Relaxed structures: I4/mmm MoSi2(110) on P-4m2 Si3Ge(110) [diamond structure (100)]

5 cells of MoSi2(110) on 3 of Si3Ge(110), with [001] along [1-1-1]; the film is strained by +2.9% and −0.8% in the plane and −0.1% along its normal. The learned potential PET-MAD placed the film on the substrate, for up to three pairs of terminations. DFT then relaxed up to 6 Å on each side of the interface, with the rest of the substrate held and the rest of the film rigid, and the same atoms of each slab alone.

The interface (27 Ge, 12 H, 30 Mo and 141 Si atoms), relaxed in r2SCAN+rVV10:
210
Lattice="5.4703 5.496 0 -10.9406 5.496 0 0 0 51.2" pbc="T T F"
H -0.571 2.248 6.742
H -7.76 6.045 6.747
H -2.29 6.045 6.747
H 3.181 6.045 6.747
H -6.041 7.744 6.742
H -0.571 7.744 6.742
Si -1.432 1.404 7.614
Si -6.902 6.9 7.614
Si -1.432 6.9 7.614
H -4.695 4.768 7.994
H 0.775 4.768 7.994
H -4.695 10.264 7.994
H -3.507 3.562 8.128
H 1.963 3.562 8.128
H -3.507 9.058 8.128
Ge -0.071 0.074 8.976
Si -2.695 2.713 9.034
Ge -5.541 5.57 8.976
Ge -0.071 5.57 8.976
Si -8.165 8.209 9.034
Si -2.695 8.209 9.034
Si 1.348 1.402 10.348
Si -6.815 4.102 10.348
Si -1.345 4.102 10.348
Si -4.122 6.898 10.348
Si 1.348 6.898 10.348
Si -6.815 9.598 10.348
Si -5.463 2.755 11.728
Si 0.007 2.755 11.728
Ge -8.211 5.493 11.712
Ge -2.741 5.493 11.712
Ge 2.729 5.493 11.712
Si -5.463 8.251 11.728
Si -1.372 1.408 13.083
Si -4.097 4.09 13.093
Si 1.374 4.09 13.093
Si -6.842 6.904 13.083
Si -1.372 6.904 13.083
Si -4.097 9.586 13.093
Ge 0 0 14.456
Si -2.735 2.748 14.456
Si 2.735 2.748 14.456
Ge -5.47 5.496 14.456
Ge 0 5.496 14.456
Si -2.735 8.244 14.456
Si 1.368 1.401 15.824
Si -6.838 4.095 15.824
Si -1.368 4.095 15.824
Si -4.103 6.897 15.824
Si 1.368 6.897 15.824
Si -6.838 9.591 15.824
Si -5.47 2.748 17.192
Si 0 2.748 17.192
Ge -8.205 5.496 17.192
Ge -2.735 5.496 17.192
Ge 2.735 5.496 17.192
Si -5.47 8.244 17.192
Si -1.368 1.401 18.559
Si -4.103 4.095 18.559
Si 1.368 4.095 18.559
Si -6.838 6.897 18.559
Si -1.368 6.897 18.559
Si -4.103 9.591 18.559
Ge 0 0 19.927
Si -2.735 2.748 19.927
Si 2.735 2.748 19.927
Ge -5.47 5.496 19.927
Ge 0 5.496 19.927
Si -2.735 8.244 19.927
Si 1.368 1.401 21.294
Si -6.838 4.095 21.294
Si -1.368 4.095 21.294
Si -4.103 6.897 21.294
Si 1.368 6.897 21.294
Si -6.838 9.591 21.294
Si -5.47 2.748 22.662
Si 0 2.748 22.662
Ge -8.205 5.496 22.662
Ge -2.735 5.496 22.662
Ge 2.735 5.496 22.662
Si -5.47 8.244 22.662
Si -1.368 1.401 24.029
Si -4.103 4.095 24.029
Si 1.368 4.095 24.029
Si -6.838 6.897 24.029
Si -1.368 6.897 24.029
Si -4.103 9.591 24.029
Ge 0 0 25.397
Si -2.735 2.748 25.397
Si 2.735 2.748 25.397
Ge -5.47 5.496 25.397
Ge 0 5.496 25.397
Si -2.735 8.244 25.397
Si -1.294 4.025 26.738
Si 1.339 6.922 26.737
Si -6.901 4.161 26.761
Si -4.084 6.874 26.763
Si -6.831 9.585 26.75
Si 1.371 1.394 26.862
Si -5.54 2.803 28.04
Ge -2.664 5.413 28.033
Ge 2.716 5.516 28.064
Si -5.46 8.23 28.121
Si -0.001 2.752 28.267
Ge -8.196 5.487 28.323
Si -4.084 4.06 29.354
Si -1.39 6.897 29.356
Si -1.507 1.366 29.586
Si 1.45 4.194 29.592
Si -6.74 6.964 29.644
Si -4.14 9.459 29.64
Ge -5.012 5.642 30.841
Ge 0.185 5.928 30.834
Si -3.138 2.604 30.905
Ge 5.19 5.22 30.944
Si -2.847 7.821 30.914
Si -7.933 8.514 31.017
Si -1.05 3.793 31.352
Si -7.087 4.361 31.432
Si 0.807 1.976 31.453
Mo -3.569 6.365 33.122
Mo 0.905 7.367 33.147
Si -2.754 3.756 33.215
Si -5.371 4.458 33.242
Si -0.978 5.524 33.214
Si -1.67 8.151 33.241
Mo -6.836 9.616 33.227
Si -6.097 7.08 33.317
Si -4.3 8.89 33.304
Si -2.065 1.137 33.36
Si 1.615 4.84 33.367
Si -10.425 5.929 33.359
Si -8.621 7.735 33.361
Mo -0.219 2.984 33.529
Mo -7.929 5.231 33.496
Si -3.717 2.813 35.511
Mo -6.238 3.541 35.506
Mo -1.928 4.707 35.514
Si -4.434 5.423 35.508
Si -0.049 6.505 35.516
Si -2.643 7.224 35.505
Mo -5.173 7.963 35.544
Si -1.157 2.095 35.616
Si 0.665 3.926 35.618
Mo 2.487 5.762 35.568
Si -6.997 6.137 35.592
Mo -9.547 6.858 35.63
Si -7.719 8.706 35.573
Si -3.355 9.793 35.59
Si -5.914 10.518 35.574
Si -2.087 1.176 37.84
Mo -0.259 3.026 37.824
Si -2.795 3.769 37.798
Si -5.358 4.464 37.801
Si 1.583 4.861 37.84
Mo -7.891 5.197 37.812
Si -0.999 5.576 37.8
Si -10.445 5.951 37.833
Mo -3.534 6.317 37.786
Si -6.067 7.054 37.826
Mo 0.846 7.412 37.787
Si -8.643 7.765 37.834
Si -1.689 8.149 37.801
Si -4.269 8.861 37.826
Mo -6.81 9.608 37.813
Si -1.145 2.106 40.07
Si -3.725 2.826 40.07
Mo -6.265 3.563 40.069
Si 0.651 3.925 40.07
Mo -1.888 4.662 40.069
Si -4.427 5.403 40.07
Mo 2.488 5.761 40.069
Si -7.007 6.123 40.07
Si -0.051 6.503 40.07
Mo -9.547 6.86 40.069
Si -2.631 7.223 40.07
Mo -5.171 7.959 40.069
Si -7.709 8.701 40.07
Si -3.333 9.8 40.07
Si -5.913 10.52 40.07
Si -2.076 1.175 42.33
Mo -0.245 3.012 42.292
Si -2.789 3.755 42.333
Si -5.358 4.472 42.33
Si 1.587 4.854 42.333
Mo -7.903 5.211 42.292
Si -0.982 5.571 42.33
Si -10.447 5.953 42.333
Mo -3.527 6.31 42.292
Si -6.071 7.052 42.333
Mo 0.849 7.409 42.292
Si -8.641 7.77 42.33
Si -1.695 8.152 42.333
Si -4.264 8.869 42.33
Mo -6.809 9.607 42.292
Mo -6.257 3.561 44.473
Mo -1.881 4.66 44.473
Mo 2.495 5.759 44.473
Mo -9.539 6.859 44.473
Mo -5.163 7.958 44.473
Si -1.131 2.121 44.555
Si -3.728 2.803 44.555
Si 0.648 3.903 44.555
Si -4.413 5.419 44.555
Si -7.011 6.101 44.555
Si -0.037 6.518 44.555
Si -2.634 7.2 44.555
Si -7.695 8.716 44.555
Si -3.319 9.816 44.555
Si -5.917 10.498 44.555

The strained slab of I4/mmm MoSi2(110) alone (30 Mo and 60 Si atoms), relaxed in r2SCAN+rVV10:
90
Lattice="5.4703 5.496 0 -10.9406 5.496 0 0 0 25.6" pbc="T T F"
Si -2.107 1.148 7.165
Mo -0.253 3.013 7.237
Si -2.774 3.778 7.164
Si -5.389 4.446 7.164
Si 1.602 4.877 7.164
Mo -7.911 5.211 7.237
Si -1.013 5.545 7.165
Si -10.433 5.976 7.164
Mo -3.535 6.31 7.237
Si -6.056 7.076 7.164
Mo 0.841 7.409 7.237
Si -8.672 7.743 7.165
Si -1.68 8.175 7.164
Si -4.295 8.842 7.164
Mo -6.817 9.608 7.237
Si -1.15 2.111 9.391
Si -3.733 2.814 9.391
Mo -6.271 3.562 9.432
Si 0.643 3.913 9.391
Mo -1.894 4.661 9.432
Si -4.432 5.409 9.391
Mo 2.482 5.76 9.432
Si -7.015 6.111 9.391
Si -0.056 6.508 9.391
Mo -9.553 6.859 9.432
Si -2.639 7.21 9.391
Mo -5.177 7.959 9.432
Si -7.714 8.706 9.391
Si -3.338 9.806 9.391
Si -5.921 10.508 9.391
Si -2.085 1.174 11.668
Mo -0.254 3.012 11.669
Si -2.8 3.751 11.667
Si -5.367 4.471 11.668
Si 1.576 4.85 11.667
Mo -7.912 5.21 11.668
Si -0.991 5.571 11.668
Si -10.458 5.949 11.667
Mo -3.536 6.31 11.668
Si -6.082 7.048 11.667
Mo 0.84 7.409 11.668
Si -8.649 7.769 11.668
Si -1.706 8.147 11.667
Si -4.273 8.868 11.668
Mo -6.818 9.607 11.669
Si -1.153 2.104 13.921
Si -3.733 2.824 13.922
Mo -6.273 3.561 13.92
Si 0.643 3.923 13.922
Mo -1.896 4.66 13.92
Si -4.435 5.402 13.921
Mo 2.48 5.759 13.92
Si -7.015 6.122 13.922
Si -0.059 6.501 13.921
Mo -9.555 6.858 13.92
Si -2.639 7.221 13.922
Mo -5.179 7.958 13.92
Si -7.717 8.699 13.921
Si -3.341 9.798 13.921
Si -5.921 10.518 13.922
Mo -0.253 3.01 16.143
Mo -7.911 5.209 16.143
Mo -3.535 6.308 16.143
Mo 0.841 7.407 16.143
Mo -6.817 9.606 16.143
Si -2.084 1.173 16.182
Si -2.797 3.753 16.184
Si -5.366 4.47 16.182
Si 1.579 4.852 16.184
Si -0.99 5.569 16.182
Si -10.455 5.951 16.184
Si -6.079 7.051 16.184
Si -8.649 7.768 16.182
Si -1.703 8.15 16.184
Si -4.272 8.867 16.182
Mo -6.265 3.559 18.324
Mo -1.889 4.658 18.324
Mo 2.487 5.758 18.324
Mo -9.547 6.857 18.324
Mo -5.171 7.956 18.324
Si -1.139 2.119 18.406
Si -3.736 2.802 18.406
Si 0.64 3.901 18.406
Si -4.421 5.417 18.406
Si -7.019 6.099 18.406
Si -0.045 6.516 18.406
Si -2.642 7.198 18.406
Si -7.703 8.714 18.406
Si -3.327 9.814 18.406
Si -5.925 10.496 18.406
